Relaxed structures: Pm-3m Ti3AlC(100) on Cmcm CrB(010)

1 cell of Ti3AlC(100) on 2 of CrB(010), with [001] along [101]; the film is strained by −1.3% and −1.5% in the plane and +1.2% along its normal. The learned potential PET-MAD placed the film on the substrate, for up to three pairs of terminations. DFT then relaxed up to 6 Å on each side of the interface, with the rest of the substrate held and the rest of the film rigid, and the same atoms of each slab alone.

The interface (3 Al, 12 B, 3 C, 12 Cr and 9 Ti atoms), relaxed in r2SCAN+rVV10:
39
Lattice="2.8986 2.9047 0 -2.8986 2.9047 0 0 0 35.84" pbc="T T F"
Cr -0.726 2.903 6.823
Cr 2.173 2.903 6.823
B 0.725 1.45 7.253
B 0.725 4.355 7.253
B -0.725 1.452 8.338
B -0.725 4.357 8.338
Cr -2.173 2.907 8.984
Cr 0.726 2.907 8.984
Cr -0.724 1.453 10.588
Cr -0.724 4.357 10.588
B -2.174 2.905 11.211
B 0.725 2.905 11.211
B -0.725 2.905 12.227
B 2.174 2.905 12.227
Cr 0.725 1.455 12.859
Cr 0.725 4.355 12.859
Cr -0.716 2.905 14.467
Cr 2.166 2.905 14.467
B 0.725 1.449 15.112
B 0.725 4.361 15.112
B -0.724 1.453 16.14
B -0.724 4.357 16.14
Cr -2.174 2.905 16.722
Cr 0.725 2.905 16.727
Ti -0.724 1.453 18.557
Ti -0.724 4.358 18.557
C 0.725 2.905 18.722
Al -2.174 2.906 20.761
Ti 0.725 2.906 20.753
C 0.725 2.906 22.844
Ti -0.724 1.453 22.875
Ti -0.724 4.358 22.875
Al -2.175 2.907 24.941
Ti 0.726 2.905 24.952
Ti -0.726 1.452 27.038
C 0.722 2.904 27.042
Ti -0.723 4.36 27.039
Al -2.173 2.908 29.013
Ti 0.724 2.909 29.078

The strained slab of Pm-3m Ti3AlC(100) alone (3 Al, 3 C and 9 Ti atoms), relaxed in r2SCAN+rVV10:
15
Lattice="2.8986 2.9047 0 -2.8986 2.9047 0 0 0 24" pbc="T T F"
C 0.725 2.907 6.689
Ti -0.725 1.455 6.986
Ti -0.725 4.359 6.986
Al -2.174 2.907 8.937
Ti 0.725 2.907 8.948
Ti -0.725 1.454 11.045
C 0.724 2.907 11.043
Ti -0.725 4.36 11.045
Al -2.175 2.908 13.137
Ti 0.726 2.907 13.149
Ti -0.727 1.453 15.234
C 0.722 2.905 15.238
Ti -0.723 4.361 15.235
Al -2.173 2.91 17.209
Ti 0.724 2.91 17.274

The interface (3 Al, 12 B, 3 C, 12 Cr and 9 Ti atoms), relaxed in r2SCAN+rVV10:
39
Lattice="2.8986 2.9047 0 -2.8986 2.9047 0 0 0 35.84" pbc="T T F"
Cr -0.726 2.903 6.838
Cr 2.173 2.903 6.838
B 0.725 1.45 7.269
B 0.725 4.355 7.269
B -0.725 1.452 8.354
B -0.725 4.357 8.354
Cr -2.173 2.907 9
Cr 0.726 2.907 9
Cr -0.724 1.453 10.604
Cr -0.724 4.357 10.604
B -2.174 2.905 11.226
B 0.725 2.905 11.226
B -0.725 2.905 12.243
B 2.174 2.905 12.243
Cr 0.727 1.452 12.873
Cr 0.723 4.357 12.873
Cr -0.724 2.906 14.484
Cr 2.174 2.904 14.484
B 0.733 1.452 15.131
B 0.717 4.357 15.131
B -0.724 1.452 16.113
B -0.724 4.357 16.134
Cr -2.174 2.905 16.761
Cr 0.725 2.905 16.761
Ti -0.724 1.452 18.438
Al -0.724 4.357 18.457
C -0.725 1.452 20.511
Ti -2.173 2.905 20.48
Ti 0.726 2.904 20.48
Ti -0.723 1.453 22.597
Al -0.724 4.357 22.606
C -0.725 1.452 24.705
Ti -2.172 2.906 24.699
Ti 0.725 2.904 24.698
Ti -0.723 1.453 26.782
Al -0.723 4.36 26.813
Ti -2.171 2.905 28.736
Ti 0.727 2.906 28.737
C -0.722 1.454 29.04

The strained slab of Pm-3m Ti3AlC(100) alone (3 Al, 3 C and 9 Ti atoms), relaxed in r2SCAN+rVV10:
15
Lattice="2.8986 2.9047 0 -2.8986 2.9047 0 0 0 24" pbc="T T F"
Ti -0.724 1.451 6.677
Al -0.725 4.356 6.766
C -0.726 1.45 8.743
Ti -2.174 2.904 8.735
Ti 0.725 2.902 8.735
Ti -0.724 1.45 10.831
Al -0.725 4.355 10.846
C -0.726 1.45 12.94
Ti -2.174 2.903 12.934
Ti 0.724 2.901 12.933
Ti -0.725 1.45 15.017
Al -0.724 4.357 15.049
Ti -2.172 2.902 16.971
Ti 0.725 2.903 16.972
C -0.723 1.451 17.275
